Relaxed structures: P2/c ZnWO4(110) on Pm-3m BaSnO3(110)

2 cells of ZnWO4(110) on 3 of BaSnO3(110), with [1-10] along [1-11]; the film is strained by +2.9% and −2.9% in the plane and +0.5% along its normal. The learned potential PET-MAD placed the film on the substrate, for up to three pairs of terminations. DFT then relaxed up to 6 Å on each side of the interface, with the rest of the substrate held and the rest of the film rigid, and the same atoms of each slab alone.

The interface (21 Ba, 143 O, 21 Sn, 20 W and 20 Zn atoms), relaxed in r2SCAN+rVV10:
225
Lattice="4.1233 5.8312 0 -8.2465 5.8312 0 0 0 53.76" pbc="T T F"
O -6.184 4.471 7.305
O -2.061 4.47 7.305
O 2.063 4.471 7.305
Ba -4.122 5.684 8.313
Ba 0.001 5.684 8.313
Ba -4.122 11.515 8.313
O 0.001 2.621 8.457
O -4.122 8.452 8.457
O 0.001 8.452 8.457
Sn -2.06 2.974 8.554
Sn 2.063 2.974 8.554
Sn -2.06 8.805 8.554
O -6.185 7.136 9.752
O -2.061 7.136 9.752
O 2.062 7.136 9.752
O -2.065 4.23 10.125
O 2.058 4.23 10.125
O -2.065 10.061 10.125
O -0.001 0.017 11.384
Ba -0.002 2.889 11.435
Sn -6.185 5.826 11.388
O -4.124 5.848 11.384
Sn -2.062 5.826 11.388
O -0.001 5.848 11.384
Sn 2.061 5.826 11.388
Ba -4.126 8.72 11.435
Ba -0.003 8.72 11.435
O -2.062 1.458 12.857
O -6.185 4.373 12.857
O -2.062 4.373 12.857
O 2.062 4.373 12.857
O -6.185 7.289 12.857
O -2.062 7.289 12.857
Ba 0 0 14.315
O -4.123 2.916 14.315
Sn -2.062 2.916 14.315
O 0 2.916 14.315
Sn 2.062 2.916 14.315
Ba -4.123 5.831 14.315
Ba 0 5.831 14.315
O -4.123 8.747 14.315
Sn -2.062 8.747 14.315
O -2.062 1.458 15.773
O -6.185 4.373 15.773
O -2.062 4.373 15.773
O 2.062 4.373 15.773
O -6.185 7.289 15.773
O -2.062 7.289 15.773
O 0 0 17.23
Ba -4.123 2.916 17.23
Ba 0 2.916 17.23
Sn -6.185 5.831 17.23
O -4.123 5.831 17.23
Sn -2.062 5.831 17.23
O 0 5.831 17.23
Sn 2.062 5.831 17.23
Ba -4.123 8.747 17.23
O -2.062 1.458 18.688
O -6.185 4.373 18.688
O -2.062 4.373 18.688
O 2.062 4.373 18.688
O -6.185 7.289 18.688
O -2.062 7.289 18.688
Ba 0 0 20.146
O -4.123 2.916 20.146
Sn -2.062 2.916 20.146
O 0 2.916 20.146
Sn 2.062 2.916 20.146
Ba -4.123 5.831 20.146
Ba 0 5.831 20.146
O -4.123 8.747 20.146
Sn -2.062 8.747 20.146
O -2.062 1.458 21.604
O -6.185 4.373 21.604
O -2.062 4.373 21.604
O 2.062 4.373 21.604
O -6.185 7.289 21.604
O -2.062 7.289 21.604
O 0 0.023 23.045
Sn -6.179 5.848 23.044
Sn 2.056 5.828 23.036
Ba -4.13 8.741 23.019
Ba -0.007 2.925 23.054
O -4.11 5.841 23.074
Sn -2.052 5.809 23.104
O -0.009 5.813 23.051
Ba -0.003 8.725 23.084
O 2.064 4.332 24.396
O -2.136 4.272 24.505
O -6.208 4.435 24.546
O -6.175 7.303 24.475
O 2.003 7.221 24.561
O -1.946 7.174 24.702
O -4.067 8.49 25.735
O 0.016 2.866 25.835
Ba 0.043 0.152 25.882
Sn -6.112 8.792 25.907
Sn -2.093 2.824 26.013
Ba -4.107 5.795 25.967
Sn -2.124 8.842 25.981
O -0.115 8.808 26.031
Ba 0.166 5.688 26.069
O 2.513 4.509 27.089
O -1.911 4.439 27.252
O -6.068 7.183 27.27
O 1.726 7.362 27.543
O -2.489 9.99 27.657
O -3.041 6.301 28.431
O 0.909 3.192 28.534
Zn -4.444 10.232 28.516
Zn 0.332 7.48 28.889
O 0.223 0.573 28.995
O -3.856 3.677 29.009
W -2.325 4.614 29.041
W -6.52 7.397 29.041
O -0.352 5.57 29.091
O -4.6 8.405 29.194
Zn -5.759 4.254 29.511
O -5.345 6.168 29.85
O -1.25 3.336 29.882
O 2.237 5.183 29.932
O -1.871 8.146 29.935
W 0.705 4.326 30.114
W -3.417 7.31 30.134
Zn -1.264 1.318 30.243
O -2.646 5.565 30.713
O 1.441 2.555 30.75
O 0.906 7.438 30.808
O -3.302 10.333 30.804
O 0.146 4.743 31.763
O -3.958 7.675 31.8
O -0.418 0.867 31.955
O -4.531 3.771 31.972
W 0.307 7.986 32.437
W -3.788 10.843 32.424
Zn -1.76 5.062 32.537
Zn -5.892 7.97 32.531
O -1.978 3.082 32.742
O 2.897 4.153 32.685
O -1.224 7.068 32.675
O -6.11 5.99 32.753
O 1.415 6.741 33.512
O -2.708 9.657 33.512
O 0.651 2.773 33.561
O -3.472 5.689 33.561
W -0.886 1.872 33.81
W -5.01 4.787 33.81
Zn 1.19 4.775 33.769
Zn -2.933 7.691 33.769
O -0.123 0.209 34.302
O -4.247 3.125 34.302
O -0.787 5.055 34.458
O -4.91 7.971 34.458
O -1.422 2.404 35.423
O -5.546 5.319 35.423
O 2.037 4.334 35.576
O -2.086 7.25 35.576
Zn -3.4 2.682 36.112
Zn -7.524 5.597 36.112
W -1.326 5.587 36.071
W -5.449 8.502 36.071
O -2.862 4.683 36.318
O -6.985 7.598 36.318
O 0.499 6.549 36.367
O -3.624 9.464 36.367
O -0.222 4.385 37.136
O -4.345 7.301 37.136
O 3.138 6.248 37.185
O -0.985 9.164 37.185
Zn -0.447 2.419 37.392
Zn -4.57 5.335 37.392
W 1.601 5.347 37.433
W -2.523 8.263 37.433
O 2.363 3.684 37.925
O -1.76 6.6 37.925
O -2.423 2.699 38.082
O -6.546 5.615 38.082
O 1.064 5.879 39.047
O -3.059 8.794 39.047
O 0.401 1.978 39.199
O -3.723 4.894 39.199
W -2.962 3.231 39.695
W -7.086 6.146 39.695
Zn -0.913 6.157 39.735
Zn -5.037 9.072 39.735
O -0.375 8.158 39.941
O -4.498 11.073 39.941
O -1.137 4.193 39.99
O -5.26 7.108 39.99
O -1.864 2.027 40.746
O -5.987 4.943 40.746
O 1.507 3.863 40.805
O -2.616 6.778 40.805
W -0.044 2.994 41.029
W -4.167 5.91 41.029
Zn 2.053 5.882 41.057
Zn -2.07 8.797 41.057
O 0.716 1.333 41.542
O -3.407 4.249 41.542
O 0.136 6.169 41.783
O -3.987 9.085 41.783
O -0.589 3.517 42.651
O -4.712 6.433 42.651
O 2.97 5.413 42.771
O -1.154 8.329 42.771
Zn -2.652 3.819 43.336
Zn -6.776 6.734 43.336
W -0.364 6.782 43.395
W -4.487 9.698 43.395
O -1.842 5.707 43.701
O 1.387 7.722 43.746
O -5.966 8.623 43.701
O -2.736 10.638 43.746
Zn 0.571 3.578 44.305
Zn -3.552 6.494 44.305
O -0.039 1.674 44.518
O -4.163 4.59 44.518
O 0.74 5.489 44.492
O -3.383 8.405 44.492
W 2.529 6.507 44.909
W -1.594 9.423 44.909
O 3.251 4.863 45.186
O -0.872 7.779 45.186
O 2.147 7.09 46.448
O -1.977 10.005 46.448

The strained slab of P2/c ZnWO4(110) alone (80 O, 20 W and 20 Zn atoms), relaxed in r2SCAN+rVV10:
120
Lattice="4.1233 5.8312 0 -8.2465 5.8312 0 0 0 33.6" pbc="T T F"
O -1.844 3.862 7.104
O -5.968 6.777 7.104
O 1.155 3.161 8.361
O -2.968 6.077 8.361
W -2.239 4.437 8.643
W -6.362 7.353 8.643
O 0.336 0.515 9.025
O -3.787 3.43 9.025
O -0.455 5.445 9.067
O -4.578 8.361 9.067
Zn -0.284 7.361 9.235
Zn -4.407 10.277 9.235
O -1.1 3.21 9.811
O -5.223 6.126 9.811
O 2.127 5.221 9.853
O -1.996 8.137 9.853
Zn -1.19 1.279 10.217
W 0.649 4.144 10.16
Zn -5.313 4.195 10.217
W -3.474 7.06 10.16
O 1.439 2.6 10.778
O -2.684 5.516 10.778
O 0.874 7.412 10.905
O -3.25 10.328 10.905
O 0.153 4.766 11.771
O -3.97 7.682 11.771
O -0.429 0.851 12.012
O -4.553 3.766 12.012
Zn -1.764 5.044 12.495
W 0.328 7.936 12.523
Zn -5.887 7.96 12.495
W -3.795 10.851 12.523
O 2.897 4.152 12.743
O -1.226 7.067 12.743
O -1.97 3.073 12.805
O -6.093 5.989 12.805
O 0.661 2.769 13.614
O -3.462 5.685 13.614
O 1.424 6.737 13.565
O -2.699 9.653 13.565
Zn 1.199 4.771 13.821
Zn -2.924 7.686 13.821
W -0.877 1.868 13.862
W -5 4.783 13.862
O -0.114 0.205 14.354
O -4.237 3.12 14.354
O -0.777 5.051 14.511
O -4.901 7.967 14.511
O -1.413 2.4 15.476
O -5.536 5.315 15.476
O 2.046 4.33 15.628
O -2.077 7.245 15.628
W -1.316 5.583 16.124
W -5.44 8.498 16.124
Zn -3.391 2.677 16.164
Zn -7.514 5.593 16.164
O -2.853 4.678 16.37
O 0.509 6.545 16.419
O -6.976 7.594 16.37
O -3.614 9.46 16.419
O -0.212 4.381 17.188
O 3.148 6.244 17.237
O -4.335 7.297 17.188
O -0.976 9.16 17.237
Zn -0.437 2.415 17.445
Zn -4.56 5.33 17.445
W 1.61 5.343 17.486
W -2.513 8.258 17.486
O 2.373 3.68 17.978
O -1.75 6.596 17.978
O -2.414 2.695 18.134
O -6.537 5.611 18.134
O 1.074 5.875 19.099
O -3.049 8.79 19.099
O 0.41 1.974 19.252
O -3.713 4.889 19.252
W -2.953 3.227 19.747
W -7.076 6.142 19.747
Zn -0.904 6.153 19.788
Zn -5.027 9.068 19.788
O -1.127 4.189 20.043
O -5.251 7.104 20.043
O -0.366 8.154 19.993
O -4.489 11.069 19.993
O -1.854 2.023 20.798
O -5.977 4.939 20.798
O 1.517 3.859 20.858
O -2.606 6.774 20.858
W -0.035 2.99 21.082
W -4.158 5.906 21.082
Zn 2.063 5.878 21.11
Zn -2.061 8.793 21.11
O 0.726 1.329 21.594
O -3.397 4.245 21.594
O 0.146 6.165 21.835
O -3.978 9.08 21.835
O -0.58 3.513 22.703
O -4.703 6.429 22.703
O 2.979 5.409 22.824
O -1.144 8.325 22.824
Zn -2.643 3.814 23.388
Zn -6.766 6.73 23.388
W -0.354 6.778 23.447
W -4.478 9.694 23.447
O -1.833 5.703 23.754
O 1.397 7.718 23.799
O -5.956 8.619 23.754
O -2.726 10.634 23.799
Zn 0.581 3.574 24.357
Zn -3.543 6.489 24.357
O 0.75 5.485 24.544
O -3.374 8.4 24.544
O -0.03 1.67 24.571
O -4.153 4.586 24.571
W 2.539 6.503 24.961
W -1.584 9.418 24.961
O 3.26 4.859 25.238
O -0.863 7.775 25.238
O 2.156 7.086 26.5
O -1.967 10.001 26.5

The interface (21 Ba, 143 O, 21 Sn, 20 W and 20 Zn atoms), relaxed in r2SCAN+rVV10:
225
Lattice="4.1233 5.8312 0 -8.2465 5.8312 0 0 0 53.76" pbc="T T F"
O -6.184 4.471 7.36
O -2.061 4.47 7.36
O 2.063 4.471 7.36
Ba -4.122 5.684 8.369
Ba 0.001 5.684 8.369
Ba -4.122 11.515 8.369
O 0.001 2.621 8.513
O -4.122 8.452 8.513
O 0.001 8.452 8.513
Sn -2.06 2.974 8.61
Sn 2.063 2.974 8.61
Sn -2.06 8.805 8.61
O -6.185 7.136 9.808
O -2.061 7.136 9.808
O 2.062 7.136 9.808
O -2.065 4.23 10.181
O 2.058 4.23 10.181
O -2.065 10.061 10.181
O -0.001 0.017 11.44
Sn -6.185 5.826 11.444
O -4.124 5.848 11.44
Sn -2.062 5.826 11.444
O -0.001 5.848 11.44
Sn 2.061 5.826 11.444
Ba -0.002 2.889 11.49
Ba -4.126 8.72 11.49
Ba -0.003 8.72 11.49
O -2.062 1.458 12.913
O -6.185 4.373 12.913
O -2.062 4.373 12.913
O 2.062 4.373 12.913
O -6.185 7.289 12.913
O -2.062 7.289 12.913
Ba 0 0 14.37
O -4.123 2.916 14.37
Sn -2.062 2.916 14.37
O 0 2.916 14.37
Sn 2.062 2.916 14.37
Ba -4.123 5.831 14.37
Ba 0 5.831 14.37
O -4.123 8.747 14.37
Sn -2.062 8.747 14.37
O -2.062 1.458 15.828
O -6.185 4.373 15.828
O -2.062 4.373 15.828
O 2.062 4.373 15.828
O -6.185 7.289 15.828
O -2.062 7.289 15.828
O 0 0 17.286
Ba -4.123 2.916 17.286
Ba 0 2.916 17.286
Sn -6.185 5.831 17.286
O -4.123 5.831 17.286
Sn -2.062 5.831 17.286
O 0 5.831 17.286
Sn 2.062 5.831 17.286
Ba -4.123 8.747 17.286
O -2.062 1.458 18.744
O -6.185 4.373 18.744
O -2.062 4.373 18.744
O 2.062 4.373 18.744
O -6.185 7.289 18.744
O -2.062 7.289 18.744
Ba 0 0 20.202
O -4.123 2.916 20.202
Sn -2.062 2.916 20.202
O 0 2.916 20.202
Sn 2.062 2.916 20.202
Ba -4.123 5.831 20.202
Ba 0 5.831 20.202
O -4.123 8.747 20.202
Sn -2.062 8.747 20.202
O -2.062 1.458 21.66
O -6.185 4.373 21.66
O -2.062 4.373 21.66
O 2.062 4.373 21.66
O -6.185 7.289 21.66
O -2.062 7.289 21.66
O 0.004 0.041 23.11
Ba -4.147 2.932 23.072
Ba 0.004 2.898 23.066
Sn -6.163 5.812 23.127
O -4.122 5.821 23.051
Sn 2.07 5.82 23.12
Sn -2.086 5.852 23.137
Ba -4.119 8.713 23.113
O 0 5.868 23.155
O -2.162 10.047 24.364
O -1.996 4.32 24.46
O 2.064 4.279 24.503
O 2.119 7.126 24.732
O -6.092 7.175 24.705
O -2.173 7.206 24.731
O 0.044 8.477 25.794
O -0.044 2.794 25.944
Sn -2.096 2.956 25.907
Sn 2.011 2.892 26.007
Ba -0.005 5.707 25.996
Sn -1.981 8.832 26.024
Ba -4.022 11.563 26.012
O -4.108 8.781 26.302
Ba -4.066 6.029 26.554
O -5.949 4.599 27.091
O -2.127 4.331 27.335
O 2.139 4.457 27.33
O -1.752 7.237 27.703
O -6.111 7.784 27.853
O 0.879 7.773 28.585
O -3.843 10.811 28.666
W -5.029 9.488 28.751
Zn -2.717 3.835 29.025
Zn -7.011 6.617 29.042
W -0.652 7.053 29.116
O -0.305 5.342 29.359
O -4.026 8.124 29.386
O -0.608 1.475 29.62
O -4.621 4.334 29.644
O 2.326 4.187 30.173
O -6.035 6.49 30.736
O -1.335 7.644 30.659
O -1.955 3.55 30.766
W -1.199 1.852 31.224
W -5.288 4.802 31.213
Zn 0.732 4.808 31.165
Zn -3.326 7.792 31.194
O 1.35 6.792 31.371
O -2.761 9.823 31.424
O -3.457 5.803 31.542
O 0.58 2.846 31.602
O -0.105 0.634 32.256
O -4.224 3.63 32.326
O -0.842 5.46 32.331
O -4.996 8.434 32.318
W -2.395 4.578 32.601
W -6.514 7.503 32.593
Zn -0.329 7.473 32.574
Zn -4.423 10.372 32.603
O -1.663 2.893 33.091
O -5.741 5.85 33.085
O 1.84 4.863 33.242
O -2.303 7.78 33.243
O 1.208 2.201 34.208
O -2.916 5.117 34.208
O 0.544 7.047 34.361
O -3.579 9.963 34.361
Zn -0.77 2.479 34.897
Zn -4.893 5.395 34.897
W 1.304 5.384 34.856
W -2.819 8.3 34.856
O -0.232 4.48 35.102
O -4.355 7.396 35.102
O 3.13 6.346 35.152
O -0.994 9.262 35.152
O 2.408 4.183 35.921
O -1.715 7.098 35.921
O -2.478 3.13 35.97
O -6.601 6.046 35.97
Zn -1.94 5.132 36.177
Zn -6.063 8.048 36.177
W 0.107 8.06 36.218
W -4.016 10.976 36.218
O 0.87 6.397 36.71
O -3.253 9.313 36.71
O 0.207 2.497 36.867
O -3.916 5.412 36.867
O 3.694 5.676 37.832
O -0.429 8.592 37.832
O -1.093 4.691 37.984
O -5.216 7.607 37.984
W -0.332 3.028 38.48
W -4.455 5.944 38.48
Zn 1.717 5.954 38.52
Zn -2.407 8.87 38.52
O -1.868 2.124 38.726
O -5.992 5.04 38.726
O 1.493 3.99 38.775
O -2.63 6.906 38.775
O 0.772 1.827 39.544
O -3.351 4.742 39.544
O 0.009 6.606 39.593
O -4.114 9.521 39.593
Zn -3.576 2.776 39.801
Zn -7.699 5.692 39.801
W -1.529 5.704 39.842
W -5.652 8.62 39.842
O -0.766 4.041 40.334
O -4.889 6.957 40.334
O 2.694 5.972 40.49
O -1.429 8.888 40.49
O 2.045 3.329 41.445
O -2.078 6.245 41.445
O -2.716 2.338 41.62
O -6.84 5.253 41.62
W 2.171 6.522 42.097
W -1.952 9.438 42.097
Zn 0.055 3.622 42.169
Zn -4.068 6.538 42.169
O 0.617 5.66 42.343
O -3.507 8.575 42.343
O -0.151 1.656 42.448
O -4.274 4.572 42.448
O -1.658 4.233 43.191
O 3.264 5.306 43.161
O -5.781 7.149 43.191
O -0.859 8.221 43.161
Zn -1.185 6.27 43.347
Zn -5.308 9.186 43.347
W -3.177 3.331 43.509
W -7.301 6.246 43.509
O -2.369 1.693 44.035
O -6.493 4.609 44.035
O 1.036 3.764 44.067
O -3.087 6.68 44.067
O 0.458 0.883 45.132
O -3.666 3.799 45.132
O -0.681 5.757 45.182
O -4.805 8.673 45.182
W 0.479 4.507 45.594
W -3.644 7.423 45.594
Zn -1.335 1.356 45.744
Zn -5.458 4.272 45.744
O 1.823 5.49 46.321
O -2.3 8.405 46.321
O -0.43 3.172 46.397
O -4.554 6.088 46.397

The strained slab of P2/c ZnWO4(110) alone (80 O, 20 W and 20 Zn atoms), relaxed in r2SCAN+rVV10:
120
Lattice="4.1233 5.8312 0 -8.2465 5.8312 0 0 0 32" pbc="T T F"
O 0.204 7.897 6.93
O -3.921 10.813 6.93
O -2.054 5.592 7.019
O -6.176 8.507 7.019
Zn -3.001 3.884 7.607
Zn -7.125 6.799 7.607
W -0.703 6.567 7.747
W -4.827 9.483 7.747
O -0.672 1.435 8.227
O -4.796 4.351 8.227
O 0.455 5.315 8.168
O -3.668 8.231 8.168
O -1.962 3.553 9.325
O 2.868 4.398 9.273
O -6.085 6.469 9.325
O -1.255 7.313 9.274
W -1.164 1.904 9.851
W -5.287 4.82 9.851
Zn 0.962 4.8 10.005
Zn -3.162 7.716 10.004
O 0.651 2.848 10.183
O -3.472 5.763 10.183
O 1.433 6.839 10.151
O -2.69 9.755 10.151
O -0.071 0.67 10.913
O -4.194 3.586 10.913
O -0.826 5.412 11.014
O -4.949 8.327 11.014
Zn -0.271 7.45 11.188
Zn -4.394 10.365 11.188
W -2.385 4.553 11.252
W -6.508 7.468 11.252
O -1.622 2.9 11.728
O -5.745 5.816 11.728
O 1.865 4.822 11.908
O -2.258 7.738 11.908
O 1.214 2.185 12.86
O -2.909 5.101 12.86
O 0.551 7.031 13.013
O -3.572 9.947 13.013
Zn -0.763 2.463 13.549
Zn -4.886 5.378 13.549
W 1.311 5.368 13.508
W -2.812 8.284 13.508
O -0.225 4.464 13.755
O 3.136 6.33 13.803
O -4.348 7.38 13.755
O -0.987 9.246 13.803
O -2.471 3.114 14.622
O 2.415 4.167 14.573
O -6.595 6.03 14.622
O -1.708 7.082 14.573
Zn -1.933 5.116 14.829
Zn -6.056 8.032 14.829
W 0.114 8.044 14.87
W -4.009 10.96 14.87
O 0.877 6.381 15.362
O -3.246 9.297 15.362
O 0.214 2.481 15.519
O -3.909 5.396 15.519
O 3.701 5.66 16.484
O -0.422 8.576 16.484
O -1.086 4.675 16.636
O -5.209 7.591 16.636
W -0.325 3.012 17.132
W -4.448 5.928 17.132
Zn 1.724 5.938 17.172
Zn -2.4 8.854 17.172
O -1.861 2.108 17.378
O 1.5 3.974 17.427
O -5.985 5.024 17.378
O -2.623 6.89 17.427
O 0.779 1.811 18.196
O -3.344 4.726 18.196
O 0.016 6.589 18.245
O -4.108 9.505 18.245
Zn -3.569 2.76 18.453
Zn -7.692 5.676 18.453
W -1.522 5.688 18.494
W -5.645 8.604 18.494
O -0.759 4.025 18.986
O -4.882 6.941 18.986
O 2.701 5.956 19.142
O -1.423 8.871 19.142
O 2.052 3.313 20.097
O -2.071 6.228 20.097
O -2.709 2.321 20.272
O -6.833 5.237 20.272
W 2.178 6.506 20.748
W -1.945 9.422 20.748
Zn 0.062 3.606 20.821
Zn -4.061 6.522 20.821
O 0.623 5.644 20.995
O -3.5 8.559 20.995
O -0.144 1.64 21.1
O -4.268 4.556 21.1
O -1.651 4.217 21.843
O 3.271 5.289 21.813
O -5.774 7.132 21.843
O -0.852 8.205 21.813
Zn -1.178 6.254 21.999
Zn -5.301 9.169 21.999
W -3.171 3.314 22.161
W -7.294 6.23 22.161
O -2.362 1.677 22.687
O 1.043 3.748 22.719
O -6.486 4.593 22.687
O -3.08 6.664 22.719
O 0.464 0.867 23.784
O -3.659 3.783 23.784
O -0.675 5.741 23.834
O -4.798 8.657 23.834
W 0.486 4.491 24.246
W -3.637 7.406 24.246
Zn -1.328 1.34 24.396
Zn -5.451 4.256 24.396
O -0.423 3.156 25.049
O 1.83 5.474 24.972
O -4.547 6.071 25.049
O -2.293 8.389 24.972
